Relaxed structures: Na2Li2SrP2

In Na2Li2SrP2, every Sr atom was replaced by Ca or Ba. Each began in the structure of Na2Li2SrP2, and the atoms and the lattice relaxed within its symmetry.

Na2Li2SrP2 (R-3m), relaxed in PBEsol (Quantum ESPRESSO):
{"group": "R-3m", "cell": {"a": 4.422, "c": 25.328}, "sites": [["Li", "6c", 0, 0, 0.413], ["Na", "6c", 0, 0, 0.1352], ["P", "6c", 0, 0, 0.2565], ["Sr", "3a", 0, 0, 0]]}

Na2Li2CaP2 (R-3m), relaxed in PBEsol (Quantum ESPRESSO):
{"group": "R-3m", "cell": {"a": 4.372, "c": 24.272}, "sites": [["Ca", "3a", 0, 0, 0], ["Li", "6c", 0, 0, 0.4028], ["Na", "6c", 0, 0, 0.134], ["P", "6c", 0, 0, 0.2618]]}

Na2Li2BaP2 (R-3m), relaxed in PBEsol (Quantum ESPRESSO):
{"group": "R-3m", "cell": {"a": 4.498, "c": 26.227}, "sites": [["Ba", "3a", 0, 0, 0], ["Li", "6c", 0, 0, 0.4197], ["Na", "6c", 0, 0, 0.1363], ["P", "6c", 0, 0, 0.252]]}

Na2Li2BaP2 (R-3m), relaxed in LDA (VASP):
{"group": "R-3m", "cell": {"a": 4.441, "c": 25.829}, "sites": [["Ba", "3a", 0, 0, 0], ["Li", "6c", 0, 0, 0.4203], ["Na", "6c", 0, 0, 0.1364], ["P", "6c", 0, 0, 0.2517]]}

Na2Li2BaP2 (R-3m), relaxed in r2SCAN (VASP):
{"group": "R-3m", "cell": {"a": 4.519, "c": 26.428}, "sites": [["Ba", "3a", 0, 0, 0], ["Li", "6c", 0, 0, 0.4209], ["Na", "6c", 0, 0, 0.1364], ["P", "6c", 0, 0, 0.2506]]}

Na2Li2CaP2 (R-3m), held on the lattice of Na2Li2SrP2, relaxed in PBEsol (Quantum ESPRESSO):
{"group": "R-3m", "cell": {"a": 4.422, "c": 25.327}, "sites": [["Ca", "3a", 0, 0, 0], ["Li", "6c", 0, 0, 0.4023], ["Na", "6c", 0, 0, 0.1314], ["P", "6c", 0, 0, 0.2628]]}
